Relaxed point defects in Li3Ga7N8 (Pmc21)

Each is one defect in a periodic cell, named by the atoms that it adds and removes. Nearby atoms may have rearranged, and its site needn't be the most stable one. Unless it was free, the lattice is the bulk crystal's, which may come from another functional.

One N vacancy (Ga56Li24N63, charge -3), loosely relaxed in r2SCAN:
143
Lattice="6.4044 -5.593 0 -6.4044 -5.593 0 0 0 -21.8648" pbc="T T T"
Li -3.173 -5.641 -21.761
Li 0.001 -5.639 -21.807
Li 3.175 -5.641 -21.766
Li 0.001 -0.012 -21.78
Ga -1.592 -2.743 -21.551
Ga 1.594 -2.744 -21.555
Ga -1.637 -8.387 -21.43
Ga 1.638 -8.387 -21.429
Li -4.8 -6.295 -20.011
Li 4.803 -6.288 -20.013
Li -3.102 -3.97 -19.954
Li 3.101 -3.969 -19.955
Li 0 -9.429 -19.894
Li -1.489 -6.453 -19.936
Li 1.494 -6.45 -19.937
Li 0.001 -3.937 -19.908
N -1.736 -8.482 -19.247
N 1.736 -8.482 -19.246
N -1.562 -2.847 -19.009
N 1.562 -2.846 -19.008
N 0 -11.173 -18.847
N 0 -5.65 -18.759
N -3.188 -5.608 -18.846
N 3.189 -5.607 -18.846
Ga -3.208 -7.492 -18.255
Ga 3.21 -7.491 -18.256
Ga 0 -1.865 -18.203
Ga -1.581 -4.718 -18.066
Ga 1.581 -4.717 -18.066
Ga -4.79 -4.605 -18.137
Ga 4.79 -4.604 -18.136
Ga 0.001 -7.585 -17.843
N -3.34 -7.411 -16.295
N 3.339 -7.411 -16.296
N -4.799 -4.551 -16.207
N -1.584 -4.641 -16.157
N 1.584 -4.64 -16.157
N 4.797 -4.55 -16.207
N -0.001 -1.831 -16.246
Ga -1.539 -8.104 -15.761
Ga 1.537 -8.106 -15.762
Ga -0.002 -11.112 -15.642
Ga -3.228 -5.552 -15.621
Ga 3.226 -5.553 -15.621
Ga -1.574 -2.787 -15.599
Ga 1.572 -2.787 -15.599
Ga -0.002 -5.847 -15.501
N -0.001 -11.175 -13.667
N -1.614 -8.373 -13.641
N 1.61 -8.372 -13.645
N -3.206 -5.581 -13.648
N 3.202 -5.581 -13.649
N -1.599 -2.773 -13.624
N 1.596 -2.773 -13.625
N -0.002 -5.545 -13.515
Ga -3.197 -7.426 -13.056
Ga -0.001 -7.431 -13.079
Ga 3.192 -7.426 -13.055
Ga -4.806 -4.641 -13.007
Ga -1.617 -4.646 -12.956
Ga 1.613 -4.646 -12.957
Ga 4.803 -4.644 -13.008
Ga -0.002 -1.822 -13.036
Li -0.002 -5.566 -11.093
N -4.809 -4.653 -11.064
N 4.805 -4.654 -11.064
Li -0.002 -11.163 -11.025
N -3.204 -7.458 -11.027
N -0.002 -7.464 -11.023
N 3.199 -7.458 -11.027
Li -3.21 -5.57 -11.015
Li 3.206 -5.571 -11.015
N -1.615 -4.638 -11.021
N 1.612 -4.639 -11.021
N -0.002 -1.868 -11.023
Ga -1.599 -8.442 -10.891
Ga 1.594 -8.442 -10.884
Ga -1.609 -2.84 -10.82
Ga 1.604 -2.84 -10.818
Li -4.803 -4.823 -9.144
Li -1.588 -4.846 -9.128
Li 1.585 -4.847 -9.128
Li 4.801 -4.819 -9.144
Li -3.182 -7.327 -9.035
Li -0.005 -7.324 -9.045
Li 3.181 -7.325 -9.034
Li -0.003 -1.723 -9.031
N -1.603 -8.362 -7.934
N 1.601 -8.362 -7.935
N -3.2 -5.595 -7.874
N -0.002 -5.596 -7.866
N 3.197 -5.595 -7.874
N 6.403 -5.591 -7.88
N -1.601 -2.767 -7.943
N 1.598 -2.767 -7.943
Ga -0.001 -9.313 -7.211
Ga -3.202 -3.723 -7.212
Ga -0.001 -3.722 -7.208
Ga 3.199 -3.723 -7.212
Ga -4.804 -6.516 -7.139
Ga -1.6 -6.522 -7.129
Ga 1.597 -6.521 -7.129
Ga 4.801 -6.515 -7.139
N 0 -9.328 -5.258
N -3.2 -3.735 -5.257
N -0.001 -3.738 -5.254
N 3.198 -3.735 -5.257
N -4.804 -6.532 -5.212
N -1.599 -6.537 -5.204
N 1.598 -6.537 -5.205
N 4.803 -6.532 -5.212
Ga -0.001 -11.179 -4.56
Ga -1.601 -8.404 -4.576
Ga 1.6 -8.403 -4.575
Ga -3.2 -5.59 -4.563
Ga 3.198 -5.591 -4.563
Ga -1.6 -2.804 -4.581
Ga 1.599 -2.804 -4.581
Ga -0.001 -5.594 -4.549
N -1.603 -8.411 -2.652
N 1.603 -8.411 -2.651
N -1.596 -2.806 -2.652
N 1.596 -2.806 -2.653
N 0 -11.177 -2.633
N -3.193 -5.601 -2.638
N 0 -5.606 -2.62
N 3.194 -5.602 -2.638
Ga 0 -3.751 -1.982
Ga -3.198 -3.748 -1.981
Ga 3.199 -3.748 -1.983
Ga 0 -9.323 -1.945
Ga -1.602 -6.562 -1.897
Ga 1.602 -6.562 -1.898
Ga -4.801 -6.528 -1.934
Ga 4.802 -6.528 -1.933
N -3.166 -3.737 -0.054
N 3.168 -3.738 -0.055
N 0.001 -9.306 -0.014
N -1.594 -6.592 -0.019
N 1.595 -6.592 -0.019
N -4.802 -6.543 -0.045
N 4.804 -6.543 -0.045
N 0.001 -3.724 -0.026

One N vacancy (Ga56Li24N63, charge +1), loosely relaxed in r2SCAN:
143
Lattice="6.4044 -5.593 0 -6.4044 -5.593 0 0 0 -21.8648" pbc="T T T"
Li -0.01 -11.154 -21.843
Li -3.194 -5.561 -21.842
Ga -1.611 -8.336 -21.623
Ga -1.592 -2.743 -21.622
Ga 1.601 -2.709 -21.612
Li 0.125 -9.393 -19.978
Li -4.805 -6.29 -20.035
Li -1.596 -6.311 -20.037
Li 4.796 -6.31 -20.037
Li -3.329 -3.799 -19.978
Li 0.002 -3.888 -19.94
Li 3.198 -3.889 -19.939
Li 1.6 -6.51 -19.806
N -1.606 -8.399 -18.967
N -1.599 -2.806 -18.968
N 1.6 -2.815 -18.971
N 0.007 -11.16 -18.851
N 1.6 -8.378 -18.87
N -3.212 -5.568 -18.851
N 0.003 -5.593 -18.841
N 3.197 -5.594 -18.841
Ga -3.209 -7.448 -18.194
Ga 0.005 -1.855 -18.194
Ga -0.029 -7.461 -18.139
Ga 3.229 -7.461 -18.139
Ga -4.804 -4.653 -18.072
Ga 1.6 -4.653 -18.087
Ga 4.814 -4.65 -18.109
Ga -1.615 -4.649 -18.109
N -3.203 -7.455 -16.241
N -0.01 -7.454 -16.206
N 3.208 -7.455 -16.206
N -4.805 -4.649 -16.164
N -1.603 -4.645 -16.188
N 1.6 -4.648 -16.175
N 4.801 -4.647 -16.188
N -0.002 -1.861 -16.241
Ga 1.599 -2.784 -15.561
Ga -1.61 -8.386 -15.547
Ga 1.599 -8.381 -15.544
Ga -3.2 -5.601 -15.549
Ga -0.006 -5.593 -15.544
Ga 3.204 -5.595 -15.542
Ga -1.595 -2.791 -15.548
Ga -0.005 -0.005 -15.548
N -1.607 -8.392 -13.61
N 1.6 -8.389 -13.607
N -3.201 -5.604 -13.615
N -0.002 -5.601 -13.611
N 3.202 -5.599 -13.61
N -1.599 -2.799 -13.61
N 1.6 -2.795 -13.62
N -0.004 -0.014 -13.615
Ga -3.205 -7.445 -12.982
Ga -0.005 -7.446 -12.986
Ga 3.203 -7.444 -12.987
Ga 0.001 -1.855 -12.981
Ga -4.806 -4.678 -12.928
Ga -1.602 -4.675 -12.92
Ga 1.599 -4.671 -12.925
Ga 4.804 -4.675 -12.919
N -3.204 -7.48 -11.001
N -0.002 -7.48 -11.003
N 3.202 -7.48 -11.003
N -4.804 -4.664 -11.021
N -1.602 -4.663 -11.015
N 1.6 -4.662 -11.019
N 4.802 -4.663 -11.014
N -0.001 -1.887 -11
Li -0.001 -11.18 -10.934
Li -3.203 -5.587 -10.934
Li 0 -5.587 -10.942
Li 3.2 -5.587 -10.942
Ga -1.603 -8.457 -10.769
Ga 1.6 -8.458 -10.783
Ga -1.602 -2.864 -10.769
Ga 1.599 -2.864 -10.766
Li -4.805 -4.851 -9.112
Li -1.6 -4.852 -9.109
Li 1.6 -4.85 -9.111
Li 4.799 -4.851 -9.109
Li -3.203 -7.328 -9.017
Li 0.003 -7.327 -9.017
Li 3.197 -7.328 -9.017
Li -0.002 -1.734 -9.016
N -1.605 -8.371 -7.968
N 1.6 -8.371 -7.957
N -1.601 -2.779 -7.968
N 1.6 -2.778 -7.97
N -3.204 -5.604 -7.881
N 0 -5.604 -7.875
N 3.2 -5.604 -7.875
N -0.002 -0.011 -7.88
Ga -0.005 -9.325 -7.237
Ga -4.804 -6.527 -7.151
Ga -1.603 -6.527 -7.153
Ga 1.6 -6.525 -7.15
Ga 4.802 -6.528 -7.152
Ga -3.2 -3.734 -7.237
Ga 0 -3.729 -7.236
Ga 3.199 -3.731 -7.235
N -0.007 -9.332 -5.269
N -3.199 -3.738 -5.269
N 0.001 -3.732 -5.268
N 3.198 -3.731 -5.268
N -4.805 -6.537 -5.219
N -1.604 -6.536 -5.218
N 1.6 -6.538 -5.207
N 4.801 -6.537 -5.218
Ga 1.599 -8.413 -4.653
Ga -1.606 -8.397 -4.624
Ga -3.206 -5.593 -4.604
Ga -0.01 -5.583 -4.624
Ga 3.209 -5.581 -4.624
Ga -1.598 -2.805 -4.624
Ga 1.599 -2.802 -4.613
Ga -0.001 -0.002 -4.605
N -1.613 -8.395 -2.675
N 1.599 -8.422 -2.682
N -3.2 -5.594 -2.656
N 6.398 -5.592 -2.656
N -1.594 -2.803 -2.674
N 1.6 -2.795 -2.664
N -0.003 -5.587 -2.646
N 3.204 -5.588 -2.647
Ga 1.601 -6.539 -2.167
Ga -0.032 -9.348 -2.055
Ga -3.175 -3.757 -2.054
Ga -4.806 -6.517 -1.97
Ga -1.616 -6.536 -1.978
Ga 4.816 -6.537 -1.978
Ga 0.007 -3.721 -2.036
Ga 3.193 -3.722 -2.036
N 0.045 -9.211 -0.086
Ga 1.6 -8.088 -0.07
N -4.804 -6.512 -0.067
N -1.561 -6.529 -0.07
N 4.761 -6.528 -0.069
Li 0.07 -5.64 -0.074
Li 3.131 -5.64 -0.076
N 0.019 -3.727 -0.05
N 3.182 -3.728 -0.05
N -3.249 -3.618 -0.086

One N vacancy (Ga56Li24N63, charge -1), loosely relaxed in r2SCAN:
143
Lattice="6.4044 -5.593 0 -6.4044 -5.593 0 0 0 -21.8648" pbc="T T T"
Ga -1.589 -8.335 -21.746
Ga 1.6 -7.837 -21.702
Ga -1.615 -2.741 -21.745
Ga 1.6 -2.722 -21.691
Li -1.559 -6.346 -20.051
Li 4.759 -6.345 -20.051
Li 0.173 -9.302 -20.002
Li -4.805 -6.294 -20.044
Li -0.015 -3.898 -19.951
Li -3.379 -3.708 -20.002
Li 3.215 -3.897 -19.95
Li 1.599 -6.552 -19.68
N -1.606 -8.404 -18.877
N -1.599 -2.812 -18.878
N 1.6 -2.819 -18.913
N 0.012 -11.168 -18.814
N -3.217 -5.575 -18.814
N -0.006 -5.593 -18.756
N 3.206 -5.594 -18.756
N 1.6 -8.418 -18.643
Ga -3.207 -7.451 -18.166
Ga 0.002 -1.86 -18.167
Ga -0.036 -7.473 -18.073
Ga 3.236 -7.474 -18.074
Ga -1.624 -4.655 -18.082
Ga 4.824 -4.656 -18.081
Ga 1.6 -4.647 -18.057
Ga -4.805 -4.673 -18.016
N -3.205 -7.462 -16.195
N 0 -1.87 -16.196
N -0.018 -7.452 -16.13
N 3.217 -7.453 -16.13
N -4.805 -4.68 -16.091
N -1.611 -4.653 -16.141
N 4.81 -4.653 -16.141
N 1.6 -4.649 -16.128
Ga -1.614 -8.393 -15.517
Ga 1.599 -8.394 -15.528
Ga -3.198 -5.613 -15.51
Ga -0.009 -5.592 -15.514
Ga 3.207 -5.593 -15.514
Ga -1.592 -2.8 -15.517
Ga 1.6 -2.788 -15.53
Ga -0.008 -0.021 -15.51
N -1.608 -8.399 -13.576
N 1.599 -8.398 -13.578
N -3.197 -5.614 -13.571
N -0.001 -5.603 -13.573
N 3.201 -5.604 -13.573
N -1.597 -2.805 -13.576
N 1.599 -2.798 -13.585
N -0.007 -0.021 -13.571
Ga -3.204 -7.456 -12.952
Ga -0.004 -7.454 -12.964
Ga 3.203 -7.454 -12.963
Ga -0.001 -1.864 -12.951
Ga -4.805 -4.68 -12.906
Ga -1.601 -4.675 -12.895
Ga 1.6 -4.672 -12.901
Ga 4.8 -4.675 -12.895
N -3.204 -7.488 -10.98
N -0.002 -7.488 -10.987
N 3.202 -7.488 -10.986
N -4.805 -4.667 -11.004
N -1.602 -4.664 -10.995
N 1.6 -4.663 -11
N 4.801 -4.664 -10.995
N -0.001 -1.895 -10.979
Li -3.203 -5.591 -10.934
Li 0 -5.591 -10.94
Li 3.2 -5.591 -10.94
Li 6.402 -5.591 -10.935
Ga -1.602 -8.462 -10.707
Ga 1.6 -8.463 -10.732
Ga -1.603 -2.869 -10.707
Ga 1.6 -2.868 -10.714
Li -4.805 -4.872 -9.12
Li -1.596 -4.876 -9.117
Li 1.6 -4.862 -9.117
Li 4.795 -4.876 -9.118
Li -3.209 -7.311 -9.028
Li 0.003 -7.311 -9.032
Li 3.197 -7.311 -9.031
Li 0.004 -1.718 -9.028
N -1.606 -8.37 -8.05
N 1.599 -8.372 -8.033
N -1.599 -2.777 -8.05
N 1.6 -2.775 -8.034
N -3.205 -5.608 -7.926
N -0.005 -5.601 -7.923
N 3.204 -5.6 -7.922
N 0.001 -0.015 -7.926
Ga -0.011 -9.326 -7.288
Ga -3.194 -3.734 -7.288
Ga -0.001 -3.725 -7.274
Ga 3.2 -3.725 -7.273
Ga -4.805 -6.525 -7.173
Ga -1.606 -6.53 -7.185
Ga 1.599 -6.522 -7.193
Ga 4.805 -6.529 -7.184
N -0.021 -9.331 -5.351
N -3.184 -3.738 -5.352
N -4.805 -6.532 -5.259
N -1.609 -6.543 -5.275
N 1.6 -6.534 -5.29
N 4.807 -6.543 -5.275
N 0.002 -3.722 -5.329
N 3.196 -3.721 -5.329
Ga 1.6 -8.416 -4.719
Ga -0.006 -5.586 -4.661
Ga 3.205 -5.586 -4.66
Ga -0.004 -11.175 -4.631
Ga -1.604 -8.4 -4.642
Ga -3.201 -5.581 -4.631
Ga -1.601 -2.806 -4.641
Ga 1.599 -2.801 -4.639
N 1.6 -8.431 -2.839
N -0.001 -11.175 -2.7
N -1.606 -8.391 -2.707
N -3.204 -5.581 -2.7
N -0.009 -5.585 -2.747
N 3.208 -5.584 -2.747
N -1.598 -2.798 -2.706
N 1.6 -2.797 -2.698
Ga 0.04 -9.307 -2.076
Ga 0 -3.762 -2.079
Ga 3.2 -3.76 -2.078
Ga -3.245 -3.713 -2.075
Ga 1.6 -6.582 -2.045
Ga -4.805 -6.507 -2.004
Ga -1.596 -6.503 -2.02
Ga 4.795 -6.503 -2.02
N 0.078 -9.171 -0.14
N -4.804 -6.515 -0.092
N -1.572 -6.507 -0.108
N 4.772 -6.507 -0.108
N 0.014 -3.744 -0.082
N 3.187 -3.744 -0.081
N -3.282 -3.577 -0.14
Li -0.005 -11.114 -0.012
Li 0.16 -5.709 -0.01
Li 3.04 -5.709 -0.009
Li -3.2 -5.521 -0.011

One N vacancy (Ga56Li24N63, charge -2, atomic moments summing to 0.6 μB), loosely relaxed in r2SCAN:
143
Lattice="6.4044 -5.593 0 -6.4044 -5.593 0 0 0 -21.8648" pbc="T T T"
Li -3.168 -5.631 -21.794
Li 0.017 -5.628 -21.845
Li 3.199 -5.629 -21.8
Li 0.018 -0.016 -21.834
Ga -1.578 -2.742 -21.599
Ga 1.615 -2.745 -21.606
Ga -1.597 -8.365 -21.51
Ga 1.648 -8.369 -21.47
Li -1.497 -6.43 -19.959
Li 1.547 -6.391 -19.987
Li -4.789 -6.325 -20.025
Li 4.825 -6.293 -20.028
Li -3.1 -3.959 -19.963
Li 0.01 -9.485 -19.933
Li 0.021 -3.925 -19.926
Li 3.153 -3.929 -19.938
N 1.723 -8.473 -19.223
N -1.635 -8.447 -19.102
N -1.553 -2.853 -18.987
N 1.595 -2.852 -18.965
N 0.017 -5.655 -18.776
N -6.396 -5.593 -18.839
N -3.176 -5.618 -18.843
N 3.211 -5.596 -18.836
Ga 3.232 -7.484 -18.256
Ga -3.191 -7.49 -18.211
Ga 0.013 -1.877 -18.194
Ga -1.571 -4.713 -18.076
Ga 1.59 -4.715 -18.06
Ga -4.776 -4.647 -18.141
Ga 4.81 -4.624 -18.1
Ga 0.114 -7.603 -18
N -3.308 -7.441 -16.26
N 3.287 -7.408 -16.294
N -4.806 -4.602 -16.215
N -1.623 -4.628 -16.168
N 4.801 -4.533 -16.178
N -0.013 -1.841 -16.239
N 1.536 -4.684 -16.146
Ga 1.519 -8.21 -15.794
Ga -0.016 -11.134 -15.611
Ga -1.547 -8.122 -15.611
Ga -3.237 -5.574 -15.597
Ga 3.205 -5.55 -15.599
Ga -1.603 -2.777 -15.591
Ga 1.559 -2.809 -15.586
Ga -0.108 -5.804 -15.494
N 1.568 -8.363 -13.703
N 6.384 -5.585 -13.651
N -1.641 -8.38 -13.584
N -3.227 -5.581 -13.637
N 3.184 -5.583 -13.64
N -1.625 -2.775 -13.626
N 1.575 -2.778 -13.622
N -0.023 -5.552 -13.524
Ga 3.158 -7.432 -13.057
Ga -3.232 -7.421 -13.018
Ga -0.02 -7.43 -13.039
Ga 4.781 -4.661 -12.968
Ga -4.829 -4.631 -13
Ga -0.022 -1.829 -13.022
Ga -1.638 -4.646 -12.939
Ga 1.594 -4.649 -12.943
Li -0.02 -5.566 -11.056
N -4.825 -4.645 -11.067
Li -0.014 -11.165 -10.994
N -3.226 -7.458 -11.007
N -0.019 -7.465 -11.012
N 3.176 -7.462 -11.036
Li -3.228 -5.568 -10.98
Li 3.188 -5.573 -10.977
N 4.789 -4.659 -11.037
N -1.632 -4.639 -11.014
N 1.594 -4.643 -11.015
N -0.02 -1.871 -11.016
Ga -1.621 -8.446 -10.855
Ga 1.578 -8.44 -10.831
Ga -1.628 -2.839 -10.807
Ga 1.583 -2.846 -10.786
Li -4.812 -4.829 -9.137
Li -1.592 -4.841 -9.119
Li 1.577 -4.849 -9.119
Li 4.797 -4.816 -9.123
Li -3.191 -7.324 -9.022
Li -0.017 -7.317 -9.034
Li 3.181 -7.318 -9.03
Li -0.017 -1.721 -9.024
N 1.598 -8.362 -7.954
N -1.604 -2.766 -7.953
N 1.595 -2.768 -7.955
N -1.606 -8.362 -7.943
N -3.204 -5.594 -7.878
N -0.004 -5.594 -7.869
N 3.196 -5.594 -7.877
N 6.401 -5.59 -7.881
Ga -0.003 -9.312 -7.215
Ga -3.204 -3.721 -7.217
Ga -0.004 -3.72 -7.212
Ga 3.197 -3.722 -7.214
Ga -4.806 -6.515 -7.141
Ga -1.603 -6.52 -7.133
Ga 1.596 -6.52 -7.136
Ga 4.799 -6.515 -7.14
N 0.004 -9.324 -5.261
N -3.197 -3.731 -5.261
N 0.004 -3.734 -5.256
N 3.204 -3.731 -5.258
N -4.8 -6.532 -5.214
N -1.596 -6.535 -5.209
N 1.603 -6.535 -5.212
N 4.807 -6.53 -5.214
Ga 0.005 -11.176 -4.573
Ga -1.596 -8.399 -4.584
Ga 1.605 -8.399 -4.587
Ga -3.195 -5.588 -4.576
Ga 0.004 -5.592 -4.566
Ga 3.203 -5.588 -4.575
Ga -1.596 -2.802 -4.59
Ga 1.605 -2.802 -4.588
N -1.589 -8.403 -2.653
N 1.614 -8.404 -2.66
N -1.588 -2.803 -2.659
N 1.611 -2.805 -2.655
N -6.394 -5.583 -2.642
N -3.186 -5.595 -2.647
N 0.011 -5.601 -2.633
N 3.206 -5.595 -2.645
Ga 0.017 -9.323 -1.972
Ga -4.789 -6.524 -1.954
Ga 4.812 -6.524 -1.954
Ga -3.191 -3.745 -2
Ga 0.011 -3.748 -2.009
Ga 3.216 -3.747 -1.999
Ga 1.614 -6.552 -1.922
Ga -1.594 -6.545 -1.923
N -4.786 -6.543 -0.06
N 4.819 -6.539 -0.059
N -3.16 -3.729 -0.062
N 0.022 -9.307 -0.029
N -1.58 -6.57 -0.033
N 1.613 -6.576 -0.038
N 0.018 -3.72 -0.043
N 3.204 -3.727 -0.049

One Li vacancy (Ga56Li23N64, charge -1), relaxed in r2SCAN:
143
Lattice="6.4044 -5.593 0 -6.4044 -5.593 0 0 0 -21.8648" pbc="T T T"
Li -3.196 -5.613 -21.843
Li 0.001 -5.623 -21.826
Li 3.197 -5.613 -21.847
Li -0.001 -11.144 -21.676
Ga -1.609 -2.727 -21.673
Ga 1.609 -2.727 -21.671
Ga -1.543 -8.377 -21.506
Ga 1.543 -8.377 -21.505
Li -4.824 -6.297 -20.044
Li -1.627 -6.32 -20.029
Li 1.628 -6.321 -20.029
Li 4.823 -6.298 -20.042
Li -3.158 -3.859 -19.936
Li -0.001 -3.859 -19.944
Li 3.158 -3.861 -19.936
N -1.645 -8.363 -18.975
N 1.645 -8.362 -18.977
N -1.593 -2.824 -18.908
N 1.594 -2.824 -18.91
N -3.215 -5.567 -18.829
N 0 -5.58 -18.828
N 3.216 -5.568 -18.828
N 0 -0.035 -18.831
Ga 0 -7.492 -18.27
Ga -3.222 -7.438 -18.19
Ga 3.222 -7.439 -18.189
Ga -4.858 -4.613 -18.186
Ga 4.859 -4.613 -18.186
Ga 0.001 -1.871 -18.169
Ga -1.605 -4.665 -18.091
Ga 1.606 -4.665 -18.091
N 0.001 -7.46 -16.271
N -3.21 -7.45 -16.225
N 3.21 -7.45 -16.225
N -1.602 -4.652 -16.166
N 1.602 -4.652 -16.166
N -4.81 -4.634 -16.22
N 4.811 -4.634 -16.22
N 0.001 -1.864 -16.206
Ga 0 -11.176 -15.586
Ga -1.597 -8.377 -15.592
Ga 1.598 -8.377 -15.592
Ga -3.22 -5.588 -15.582
Ga 0 -5.614 -15.577
Ga 3.221 -5.588 -15.582
Ga -1.6 -2.79 -15.567
Ga 1.601 -2.79 -15.567
N -1.601 -8.386 -13.633
N 1.602 -8.386 -13.633
N -3.208 -5.597 -13.629
N 0.001 -5.609 -13.625
N 3.209 -5.596 -13.628
N -1.602 -2.796 -13.616
N 1.602 -2.796 -13.616
N 0.001 -0.003 -13.631
Ga 0.001 -7.451 -13.003
Ga -3.2 -7.442 -13.006
Ga 3.201 -7.441 -13.007
Ga 0 -1.847 -13.006
Ga -4.806 -4.666 -12.944
Ga -1.601 -4.675 -12.946
Ga 1.602 -4.674 -12.946
Ga 4.807 -4.666 -12.944
N -3.201 -7.478 -11.014
N 0.001 -7.48 -11.012
N 3.202 -7.478 -11.015
Li 0 -5.585 -10.952
N -4.803 -4.658 -11.031
N -1.601 -4.661 -11.032
N 1.602 -4.661 -11.032
N 4.804 -4.658 -11.031
N 0.001 -1.884 -11.013
Li 0.001 -11.176 -10.946
Li -3.203 -5.584 -10.949
Li 3.204 -5.584 -10.949
Ga -1.601 -8.454 -10.761
Ga 1.602 -8.454 -10.762
Ga -1.6 -2.862 -10.778
Ga 1.601 -2.862 -10.777
Li -4.802 -4.853 -9.115
Li 4.802 -4.853 -9.115
Li -1.599 -4.844 -9.115
Li 1.599 -4.845 -9.115
Li -3.204 -7.324 -9.021
Li 0.001 -7.317 -9.021
Li 3.205 -7.324 -9.021
Li 0 -1.736 -9.019
N -1.603 -8.367 -8.003
N 1.604 -8.368 -8.003
N -1.599 -2.778 -7.993
N 1.6 -2.778 -7.993
N -3.202 -5.601 -7.903
N 0 -5.598 -7.898
N 3.203 -5.601 -7.903
N 0 -0.01 -7.899
Ga 0 -9.319 -7.244
Ga -1.602 -6.52 -7.15
Ga 1.602 -6.52 -7.15
Ga -3.201 -3.73 -7.234
Ga 0 -3.728 -7.222
Ga 3.202 -3.73 -7.234
Ga -4.8 -6.525 -7.149
Ga 4.801 -6.525 -7.148
N 0 -9.32 -5.297
N -3.2 -3.733 -5.283
N 0 -3.731 -5.267
N 3.201 -3.733 -5.283
N -4.798 -6.538 -5.23
N -1.601 -6.534 -5.232
N 1.601 -6.534 -5.232
N 4.799 -6.538 -5.229
Ga 0.001 -11.177 -4.606
Ga -1.602 -8.397 -4.606
Ga 1.602 -8.397 -4.606
Ga -3.198 -5.587 -4.579
Ga 0 -5.595 -4.577
Ga 3.199 -5.587 -4.579
Ga -1.605 -2.805 -4.588
Ga 1.605 -2.805 -4.589
N 0 -11.172 -2.688
N -1.606 -8.396 -2.683
N 1.606 -8.395 -2.683
N -1.604 -2.801 -2.651
N 1.604 -2.801 -2.651
N -3.198 -5.587 -2.645
N 0 -5.603 -2.643
N 3.199 -5.587 -2.645
Ga 0.001 -9.324 -2.027
Ga -4.822 -6.502 -1.963
Ga 4.823 -6.502 -1.963
Ga 0.001 -3.754 -2.024
Ga -3.222 -3.736 -1.999
Ga 3.222 -3.736 -1.999
Ga -1.604 -6.552 -1.931
Ga 1.604 -6.553 -1.931
N 0 -9.312 -0.113
N -4.82 -6.521 -0.068
N 4.82 -6.521 -0.069
N 0 -3.709 -0.052
N -1.605 -6.573 -0.038
N 1.606 -6.574 -0.038
N -3.211 -3.706 -0.031
N 3.211 -3.705 -0.031
